Relaxed structures: I41/amd HfSiO4(100) on P4mm PbTiO3(100)

2 cells of HfSiO4(100) on 5 of PbTiO3(100), with [011] along [02-1]; the film is strained by +4.5% and −1.5% in the plane and −1.0% along its normal. The learned potential PET-MAD placed the film on the substrate, for up to three pairs of terminations. DFT then relaxed up to 6 Å on each side of the interface, with the rest of the substrate held and the rest of the film rigid, and the same atoms of each slab alone.

The interface (24 Hf, 171 O, 25 Pb, 24 Si and 25 Ti atoms), relaxed in r2SCAN+rVV10:
269
Lattice="-7.7907 4.1329 0 -3.8953 -8.2659 0 0 0 51.2" pbc="T T F"
O -5.845 -5.685 6.729
Pb -7.781 -4.306 6.741
Pb -3.886 -4.306 6.741
O -9.741 -1.552 6.729
O -5.845 -1.552 6.729
O -1.95 -1.552 6.729
Pb -7.781 -0.173 6.741
Pb -3.886 -0.173 6.741
O -5.845 2.581 6.729
Pb -7.781 3.959 6.741
Ti -5.839 -6.052 8.577
O -7.793 -5.687 8.609
O -3.898 -5.687 8.609
O -9.745 -3.694 8.59
O -5.849 -3.694 8.59
O -1.954 -3.694 8.59
Ti -9.735 -1.919 8.577
Ti -5.839 -1.919 8.577
Ti -1.944 -1.919 8.577
O -7.793 -1.554 8.609
O -3.898 -1.554 8.609
O -5.849 0.439 8.59
O -1.954 0.439 8.59
Ti -5.839 2.214 8.577
O -7.793 2.578 8.609
O -5.847 -5.707 10.581
Pb -7.783 -4.147 10.605
Pb -3.887 -4.147 10.605
O -9.742 -1.575 10.581
O -5.847 -1.575 10.581
O -1.951 -1.575 10.581
Pb -7.783 -0.014 10.605
Pb -3.887 -0.015 10.605
O -5.847 2.558 10.581
Pb -7.783 4.118 10.605
Ti -5.843 -6.035 12.515
O -7.791 -5.723 12.515
O -3.895 -5.723 12.515
O -9.738 -3.69 12.515
O -5.843 -3.69 12.515
O -1.948 -3.69 12.515
Ti -9.738 -1.902 12.515
Ti -5.843 -1.902 12.515
Ti -1.948 -1.902 12.515
O -7.791 -1.59 12.515
O -3.895 -1.59 12.515
O -5.843 0.443 12.515
O -1.948 0.443 12.515
Ti -5.843 2.231 12.515
O -7.791 2.542 12.515
Pb -3.895 -8.25 14.463
O -5.843 -5.723 14.463
Pb -7.791 -4.117 14.463
Pb -3.895 -4.117 14.463
O -9.738 -1.59 14.463
O -5.843 -1.59 14.463
O -1.948 -1.59 14.463
Pb -7.791 0.016 14.463
Pb -3.895 0.016 14.463
O -5.843 2.542 14.463
Ti -5.843 -6.035 16.41
O -7.791 -5.723 16.41
O -3.895 -5.723 16.41
O -9.738 -3.69 16.41
O -5.843 -3.69 16.41
O -1.948 -3.69 16.41
Ti -9.738 -1.902 16.41
Ti -5.843 -1.902 16.41
Ti -1.948 -1.902 16.41
O -7.791 -1.59 16.41
O -3.895 -1.59 16.41
O -5.843 0.443 16.41
O -1.948 0.443 16.41
Ti -5.843 2.231 16.41
O -7.791 2.542 16.41
Pb -3.895 -8.25 18.358
O -5.843 -5.723 18.358
Pb -7.791 -4.117 18.358
Pb -3.895 -4.117 18.358
O -9.738 -1.59 18.358
O -5.843 -1.59 18.358
O -1.948 -1.59 18.358
Pb -7.791 0.016 18.358
Pb -3.895 0.016 18.358
O -5.843 2.542 18.358
O -7.777 2.53 20.135
O -3.916 -5.725 20.247
Ti -5.822 -5.984 20.347
O -9.728 -3.705 20.316
O -5.835 -3.682 20.315
O -1.95 -3.733 20.31
Ti -9.728 -1.917 20.299
Ti -5.839 -1.898 20.327
Ti -1.933 -1.939 20.296
O -7.806 -1.6 20.319
O -3.863 -1.608 20.333
O -5.845 0.481 20.276
Ti -5.883 2.267 20.284
O -7.817 -5.695 20.435
O -1.974 0.487 20.37
O -1.602 -1.751 22.148
Pb -3.971 -8.043 22.175
O -9.957 -1.641 22.23
O -5.825 -1.567 22.221
Pb -3.872 0.126 22.173
Pb -7.806 0.189 22.168
O -5.737 -5.711 22.347
Pb -7.612 -4.096 22.319
Pb -3.868 -4.076 22.308
O -6.241 2.387 22.351
O -7.973 -5.877 23.792
O -3.767 -1.719 23.816
O -1.885 0.158 23.761
O -1.89 -3.791 23.88
O -7.749 -1.731 23.924
O -9.83 -3.697 23.978
Ti -1.945 -1.962 24.087
Ti -9.453 -1.781 24.097
Ti -5.909 2.747 24.127
Ti -5.671 -1.655 24.169
Ti -6.104 -6.463 24.348
O -7.707 2.546 24.818
O -5.702 -3.196 25.031
O -5.841 -0.045 25.003
O -4.481 -6.027 25.08
O -3.288 1.117 25.759
O -9.626 -1.327 25.937
O -7.932 -4.109 25.959
O -2.169 -1.935 25.98
O -5.809 2.272 26.805
O -10.49 -3.728 26.999
Hf -6.203 -3.485 27.029
O -7.91 0.645 27.049
Hf -8.07 2.759 27.013
Hf -3.724 -6.008 27.077
Si -9.033 -4.477 27.061
O -3.874 -3.9 27.067
Si -3.233 -2.405 27.14
O -7.155 -1.627 27.111
O -4.607 -1.561 27.07
Si -8.578 -0.853 27.118
Hf -5.702 0.156 27.075
Si -2.645 1.259 27.214
O -1.254 0.421 27.255
O -5.882 -5.517 27.355
O -3.845 0.843 28.226
O -2.179 -2.076 28.334
O -9.615 -1.207 28.311
O -8.117 -4.165 28.367
O -4.066 -6.199 29.146
O -5.749 -3.255 29.109
O -6.097 0.02 29.121
O -7.603 2.861 29.076
Si -5.147 -6.568 30.321
O -6.561 -5.766 30.313
Hf -7.598 -3.96 30.341
O -3.296 -3.73 30.337
Si -4.705 -2.916 30.318
O -7.806 -1.86 30.34
Hf -1.755 -1.904 30.34
Hf -10.053 -1.399 30.343
O -4.011 -1.421 30.329
Si -7.119 -0.37 30.34
O -1.946 0.204 30.293
O -8.52 0.445 30.349
Hf -4.202 0.673 30.333
Si -6.63 3.267 30.328
O -9.85 -3.503 30.364
O -5.228 2.448 30.366
O -4.117 -6.211 31.535
O -5.738 -3.28 31.536
O -6.065 -0.012 31.535
O -7.686 2.919 31.536
O -8.014 -4.144 32.372
O -2.171 -2.078 32.372
O -9.633 -1.214 32.372
O -3.79 0.852 32.372
Hf -3.709 -6.031 33.577
O -5.936 -5.563 33.577
Si -9.061 -4.505 33.577
O -3.92 -3.929 33.576
O -10.468 -3.69 33.578
Hf -6.148 -3.46 33.577
Si -3.218 -2.439 33.577
O -7.179 -1.669 33.577
O -4.625 -1.623 33.578
Si -8.585 -0.853 33.577
Hf -5.656 0.168 33.577
O -1.336 0.398 33.577
O -7.884 0.636 33.577
Si -2.743 1.213 33.577
O -5.867 2.271 33.576
Hf -8.096 2.739 33.577
O -8.013 -4.145 34.781
O -2.17 -2.078 34.781
O -9.633 -1.214 34.781
O -3.791 0.853 34.781
O -4.118 -6.21 35.618
O -5.738 -3.281 35.618
O -6.066 -0.011 35.618
O -7.685 2.918 35.618
Si -5.166 -6.572 36.822
O -6.572 -5.756 36.823
Hf -7.604 -3.965 36.823
O -3.283 -3.735 36.823
O -9.831 -3.496 36.822
Si -4.69 -2.92 36.823
O -7.815 -1.862 36.822
Hf -1.761 -1.898 36.823
Hf -10.044 -1.394 36.823
O -3.988 -1.43 36.822
Si -7.114 -0.372 36.822
O -1.972 0.204 36.822
O -8.52 0.443 36.823
Hf -4.201 0.673 36.823
O -5.231 2.465 36.823
Si -6.638 3.28 36.823
O -4.117 -6.211 38.026
O -5.738 -3.28 38.027
O -6.065 -0.012 38.026
O -7.686 2.919 38.027
O -8.014 -4.144 38.864
O -2.171 -2.078 38.864
O -9.633 -1.214 38.864
O -3.79 0.852 38.864
Hf -3.729 -6.042 40.075
O -5.963 -5.563 40.073
Si -9.049 -4.502 40.072
O -3.893 -3.929 40.073
O -10.458 -3.694 40.063
Hf -6.128 -3.448 40.075
Si -3.206 -2.436 40.072
O -7.189 -1.665 40.064
O -4.615 -1.627 40.063
Si -8.598 -0.858 40.073
Hf -5.676 0.157 40.075
O -1.346 0.401 40.064
O -7.91 0.636 40.073
Si -2.755 1.209 40.073
O -5.841 2.271 40.073
Hf -8.076 2.751 40.075
O -7.989 -4.116 41.273
O -2.146 -2.049 41.273
O -9.659 -1.243 41.272
O -3.816 0.824 41.272
O -4.178 -6.236 42.097
O -5.677 -3.256 42.096
O -6.125 -0.037 42.097
O -7.625 2.944 42.096
Hf -7.487 -3.914 43.266
Hf -1.644 -1.847 43.266
Hf -10.161 -1.448 43.266
Hf -4.318 0.618 43.266
Si -5.151 -6.56 43.439
O -6.59 -5.764 43.442
O -3.266 -3.731 43.445
Si -4.705 -2.936 43.439
O -7.876 -1.838 43.45
Si -7.099 -0.36 43.439
O -2.033 0.228 43.45
O -8.537 0.436 43.442
O -5.214 2.469 43.445
Si -6.653 3.264 43.439
O -9.769 -3.524 43.451
O -3.926 -1.457 43.451
O -3.986 -6.177 44.475
O -5.869 -3.319 44.475
O -5.934 0.022 44.475
O -7.817 2.88 44.475

The strained slab of I41/amd HfSiO4(100) alone (24 Hf, 96 O and 24 Si atoms), relaxed in r2SCAN+rVV10:
144
Lattice="-7.7907 4.1329 0 -3.8953 -8.2659 0 0 0 32" pbc="T T F"
O -7.871 -4.1 6.732
O -2.028 -2.033 6.732
O -9.77 -1.243 6.732
O -3.926 0.824 6.732
O -5.87 -5.583 7.757
Si -9.042 -4.481 7.767
O -3.981 -3.892 7.757
O -10.481 -3.686 7.764
Si -3.199 -2.415 7.767
O -7.16 -1.656 7.763
O -4.638 -1.619 7.763
Si -8.598 -0.861 7.767
O -1.317 0.41 7.763
O -7.817 0.616 7.757
Si -2.756 1.206 7.767
O -5.928 2.308 7.757
Hf -3.594 -5.971 7.931
Hf -6.256 -3.504 7.931
Hf -5.542 0.228 7.931
Hf -8.204 2.696 7.931
O -8.072 -4.163 9.108
O -2.229 -2.097 9.109
O -9.569 -1.178 9.108
O -3.725 0.888 9.109
O -4.089 -6.174 9.926
O -5.762 -3.3 9.926
O -6.036 0.025 9.926
O -7.71 2.9 9.926
Si -5.15 -6.558 11.127
O -6.557 -5.744 11.134
Hf -7.62 -3.965 11.13
O -3.294 -3.73 11.134
O -9.857 -3.488 11.126
Si -4.7 -2.916 11.127
O -7.784 -1.853 11.126
Hf -1.777 -1.899 11.13
Hf -10.021 -1.375 11.13
O -4.014 -1.421 11.126
Si -7.098 -0.358 11.126
O -1.941 0.213 11.126
O -8.504 0.455 11.134
Hf -4.178 0.691 11.131
O -5.242 2.47 11.134
Si -6.648 3.283 11.127
O -4.115 -6.202 12.336
O -5.736 -3.271 12.336
O -6.062 -0.003 12.336
O -7.683 2.928 12.336
O -8.011 -4.135 13.173
O -2.168 -2.068 13.173
O -9.63 -1.205 13.173
O -3.787 0.861 13.173
Hf -3.706 -6.022 14.378
O -5.933 -5.554 14.377
Si -9.059 -4.496 14.377
O -3.917 -3.92 14.377
O -10.465 -3.68 14.378
Hf -6.146 -3.451 14.378
Si -3.216 -2.429 14.377
O -7.176 -1.659 14.378
O -4.622 -1.614 14.378
Si -8.583 -0.844 14.378
Hf -5.654 0.178 14.378
O -1.333 0.407 14.378
O -7.881 0.646 14.377
Si -2.74 1.222 14.378
O -5.865 2.28 14.377
Hf -8.093 2.748 14.378
O -8.01 -4.135 15.582
O -2.167 -2.069 15.582
O -9.631 -1.205 15.582
O -3.788 0.862 15.582
O -4.116 -6.201 16.419
O -5.735 -3.272 16.419
O -6.063 -0.002 16.419
O -7.683 2.928 16.419
Si -5.163 -6.562 17.623
O -6.57 -5.747 17.624
Hf -7.601 -3.955 17.623
O -3.281 -3.726 17.624
O -9.829 -3.487 17.623
Si -4.687 -2.911 17.623
O -7.812 -1.853 17.623
Hf -1.758 -1.889 17.623
Hf -10.041 -1.384 17.624
O -3.986 -1.421 17.623
Si -7.111 -0.363 17.623
O -1.969 0.213 17.623
O -8.517 0.453 17.624
Hf -4.198 0.682 17.624
O -5.228 2.474 17.624
Si -6.635 3.289 17.623
O -4.115 -6.202 18.827
O -5.736 -3.271 18.828
O -6.062 -0.003 18.827
O -7.683 2.928 18.828
O -8.011 -4.135 19.664
O -2.168 -2.068 19.664
O -9.63 -1.205 19.664
O -3.787 0.861 19.664
Hf -3.726 -6.033 20.875
O -5.96 -5.554 20.874
Si -9.046 -4.493 20.873
O -3.891 -3.919 20.873
O -10.455 -3.685 20.864
Hf -6.125 -3.439 20.876
Si -3.204 -2.426 20.873
O -7.186 -1.656 20.865
O -4.612 -1.618 20.864
Si -8.595 -0.848 20.874
Hf -5.674 0.167 20.875
O -1.343 0.41 20.865
O -7.908 0.645 20.874
Si -2.752 1.218 20.874
O -5.838 2.28 20.873
Hf -8.073 2.76 20.876
O -7.986 -4.106 22.074
O -2.143 -2.04 22.074
O -9.657 -1.233 22.073
O -3.814 0.833 22.073
O -4.175 -6.227 22.898
O -5.674 -3.246 22.896
O -6.122 -0.027 22.898
O -7.622 2.953 22.896
Hf -7.484 -3.904 24.066
Hf -1.641 -1.838 24.066
Hf -10.159 -1.439 24.067
Hf -4.316 0.627 24.067
Si -5.148 -6.551 24.239
O -6.587 -5.755 24.243
O -3.263 -3.721 24.245
Si -4.703 -2.926 24.24
Si -7.096 -0.351 24.239
O -8.535 0.445 24.243
O -5.211 2.478 24.245
Si -6.65 3.273 24.24
O -9.766 -3.514 24.252
O -7.873 -1.829 24.251
O -3.923 -1.448 24.252
O -2.03 0.238 24.251
O -3.984 -6.168 25.276
O -5.866 -3.31 25.276
O -5.931 0.031 25.276
O -7.814 2.889 25.276

The interface (24 Hf, 171 O, 25 Pb, 24 Si and 25 Ti atoms), relaxed in r2SCAN+rVV10:
269
Lattice="-7.7907 4.1329 0 -3.8953 -8.2659 0 0 0 51.84" pbc="T T F"
O -7.788 -5.756 6.762
O -3.892 -5.756 6.762
O -7.788 -1.623 6.762
O -3.892 -1.623 6.762
O -7.788 2.51 6.762
O -9.738 -3.665 6.872
O -5.842 -3.665 6.872
O -1.947 -3.665 6.872
O -5.842 0.468 6.872
O -1.947 0.468 6.872
Ti -5.845 -6.03 6.95
Ti -9.741 -1.897 6.95
Ti -5.845 -1.897 6.95
Ti -1.95 -1.897 6.95
Ti -5.845 2.236 6.95
Pb -3.896 -8.19 8.615
Pb -7.791 -4.057 8.615
Pb -3.896 -4.057 8.615
Pb -7.791 0.076 8.615
Pb -3.896 0.076 8.615
O -5.843 -5.753 8.76
O -9.738 -1.62 8.76
O -5.843 -1.62 8.76
O -1.948 -1.62 8.76
O -5.843 2.512 8.76
Ti -5.849 -6.039 10.745
O -7.79 -5.717 10.723
O -3.894 -5.717 10.723
O -9.74 -3.671 10.726
O -5.845 -3.671 10.726
O -1.949 -3.671 10.726
Ti -9.745 -1.906 10.745
Ti -5.849 -1.906 10.745
Ti -1.954 -1.906 10.745
O -7.79 -1.584 10.723
O -3.894 -1.584 10.723
O -5.844 0.461 10.726
O -1.949 0.462 10.726
Ti -5.849 2.227 10.745
O -7.79 2.549 10.723
Pb -3.895 -8.25 12.659
O -5.843 -5.723 12.659
Pb -7.791 -4.117 12.659
Pb -3.895 -4.117 12.659
O -9.738 -1.59 12.659
O -5.843 -1.59 12.659
O -1.948 -1.59 12.659
Pb -7.791 0.016 12.659
Pb -3.895 0.016 12.659
O -5.843 2.542 12.659
Ti -5.843 -6.035 14.607
O -7.791 -5.723 14.607
O -3.895 -5.723 14.607
O -9.738 -3.69 14.607
O -5.843 -3.69 14.607
O -1.948 -3.69 14.607
Ti -9.738 -1.902 14.607
Ti -5.843 -1.902 14.607
Ti -1.948 -1.902 14.607
O -7.791 -1.59 14.607
O -3.895 -1.59 14.607
O -5.843 0.443 14.607
O -1.948 0.443 14.607
Ti -5.843 2.231 14.607
O -7.791 2.542 14.607
Pb -3.895 -8.25 16.554
O -5.843 -5.723 16.554
Pb -7.791 -4.117 16.554
Pb -3.895 -4.117 16.554
O -9.738 -1.59 16.554
O -5.843 -1.59 16.554
O -1.948 -1.59 16.554
Pb -7.791 0.016 16.554
Pb -3.895 0.016 16.554
O -5.843 2.542 16.554
Ti -5.843 -6.035 18.502
O -7.791 -5.723 18.502
O -3.895 -5.723 18.502
O -9.738 -3.69 18.502
O -5.843 -3.69 18.502
O -1.948 -3.69 18.502
Ti -9.738 -1.902 18.502
Ti -5.843 -1.902 18.502
Ti -1.948 -1.902 18.502
O -7.791 -1.59 18.502
O -3.895 -1.59 18.502
O -5.843 0.443 18.502
O -1.948 0.443 18.502
Ti -5.843 2.231 18.502
O -7.791 2.542 18.502
O -5.823 -5.703 20.423
Pb -7.671 -4.081 20.436
O -5.915 -1.558 20.425
O -1.896 -1.603 20.441
Pb -7.736 0.01 20.444
O -5.874 2.533 20.446
Pb -3.949 -4.103 20.509
O -9.723 -1.68 20.471
Pb -3.857 -0.01 20.47
Pb -0.169 0.031 20.489
Ti -5.844 2.348 22.25
O -5.795 -3.724 22.3
Ti -9.73 -1.95 22.285
O -3.893 -1.6 22.252
Ti -5.822 -1.938 22.445
O -2.062 0.456 22.378
O -5.771 0.566 22.449
Ti -5.89 -5.999 22.488
O -3.84 -5.748 22.494
O -7.844 -5.64 22.462
O -1.977 -3.832 22.503
O -9.748 -3.727 22.511
Ti -1.943 -2.026 22.478
O -7.838 -1.639 22.49
O -7.77 2.498 22.504
O -5.843 -5.676 24.241
O -2.118 -1.617 24.23
O -5.735 -1.51 24.198
Pb -3.843 -0.077 24.162
Pb -7.667 -0.028 24.384
Pb -3.881 -4.487 24.496
Pb -7.757 -4.039 24.462
Pb -0.133 -0.227 24.634
O -9.925 -1.776 25.224
O -5.594 2.956 25.322
O -7.907 2.103 26.253
O -5.872 -3.919 26.382
O -7.557 -1.144 26.374
O -1.795 0.757 26.36
Hf -9.483 -1.826 27.196
O -10.97 -3.652 27.336
O -5.704 0.714 27.338
Hf -5.983 2.806 27.287
O -3.95 -5.488 27.403
O -1.939 -3.852 27.36
O -8.385 -3.6 27.377
Si -1.165 -2.374 27.445
O -5.017 -1.534 27.441
Si -4.612 -7.001 27.465
O -7.604 -5.887 27.471
Si -6.944 -4.373 27.509
O -2.602 -1.583 27.462
Si -6.461 -0.763 27.504
Hf -4.126 -3.372 27.643
Hf -3.511 0.278 27.633
O -7.946 2.082 28.686
O -5.578 -7.329 28.75
O -5.952 -4.019 28.769
O -7.387 -1.056 28.786
O -9.492 -5.278 29.485
O -9.832 -1.962 29.463
O -3.649 -3.199 29.568
O -3.987 0.087 29.563
O -3.754 -7.961 30.727
O -7.05 -5.717 30.743
O -4.471 -5.66 30.746
Si -8.471 -4.908 30.711
O -7.768 -3.415 30.737
Si -10.836 -2.333 30.699
Hf -7.968 -1.312 30.722
O -1.922 -1.327 30.742
Hf -7.452 2.33 30.707
Hf -5.53 -3.881 30.793
Si -2.587 -2.821 30.772
O -5.693 -1.781 30.781
Si -5.038 -0.284 30.779
O -8.991 0.489 30.753
O -6.416 0.552 30.778
Hf -2.089 0.78 30.786
O -9.49 -5.254 31.949
O -3.647 -3.187 31.949
O -9.817 -1.985 31.948
O -3.974 0.081 31.948
O -5.594 -7.321 32.786
O -5.923 -4.051 32.786
O -7.542 -1.122 32.786
O -7.87 2.148 32.786
Si -4.547 -6.96 33.99
O -7.672 -5.902 33.99
O -3.845 -5.47 33.99
Si -6.97 -4.412 33.99
O -1.829 -3.836 33.99
O -10.931 -3.642 33.991
O -8.377 -3.597 33.991
Hf -4.057 -3.367 33.991
Si -1.127 -2.346 33.99
Hf -9.408 -1.805 33.99
O -5.088 -1.576 33.991
O -2.534 -1.53 33.991
Si -6.494 -0.761 33.99
Hf -3.565 0.261 33.99
O -5.793 0.729 33.99
Hf -6.005 2.832 33.991
O -5.595 -7.32 35.195
O -5.922 -4.052 35.194
O -7.542 -1.121 35.195
O -7.87 2.148 35.194
O -9.49 -5.254 36.031
O -3.647 -3.188 36.031
O -9.818 -1.985 36.031
O -3.975 0.082 36.031
O -3.776 -7.969 37.235
Si -3.075 -6.479 37.236
O -7.035 -5.708 37.236
O -4.481 -5.663 37.236
Si -8.442 -4.893 37.236
Hf -5.513 -3.872 37.236
O -7.74 -3.404 37.236
Si -2.599 -2.827 37.236
O -5.724 -1.769 37.235
Hf -7.953 -1.301 37.236
O -1.897 -1.337 37.236
Si -5.023 -0.279 37.236
O -8.983 0.491 37.236
O -6.429 0.536 37.236
Hf -2.11 0.766 37.236
Hf -7.461 2.328 37.236
O -9.49 -5.254 38.44
O -3.647 -3.187 38.44
O -9.817 -1.985 38.44
O -3.974 0.081 38.44
O -5.594 -7.321 39.277
O -5.923 -4.051 39.277
O -7.542 -1.122 39.277
O -7.87 2.148 39.277
Si -4.559 -6.964 40.487
O -7.645 -5.902 40.486
O -3.872 -5.47 40.487
Si -6.958 -4.409 40.486
O -10.941 -3.639 40.477
O -8.367 -3.601 40.476
Hf -4.037 -3.355 40.488
Si -1.115 -2.343 40.486
Hf -9.429 -1.816 40.488
O -5.098 -1.572 40.477
O -2.524 -1.534 40.476
Si -6.507 -0.765 40.487
O -9.593 0.297 40.486
Hf -3.586 0.25 40.488
O -5.819 0.729 40.487
Hf -5.985 2.844 40.488
O -5.621 -7.349 41.685
O -5.898 -4.023 41.686
O -7.569 -1.15 41.685
O -7.845 2.177 41.686
O -9.429 -5.229 42.509
O -3.586 -3.163 42.509
O -9.877 -2.01 42.51
O -4.034 0.056 42.51
Hf -5.396 -3.821 43.679
Hf -8.07 -1.356 43.679
Hf -2.227 0.711 43.679
Hf -7.344 2.379 43.679
O -3.837 -7.945 43.863
Si -3.06 -6.467 43.852
O -7.018 -5.704 43.858
O -4.499 -5.671 43.855
Si -8.457 -4.909 43.852
O -7.678 -3.431 43.865
Si -2.614 -2.843 43.852
O -5.785 -1.745 43.863
O -1.835 -1.364 43.865
Si -5.008 -0.268 43.852
O -8.966 0.495 43.858
O -6.447 0.528 43.855
O -3.778 -3.226 44.888
O -9.686 -1.952 44.889
O -3.843 0.115 44.889
O -5.726 2.973 44.888
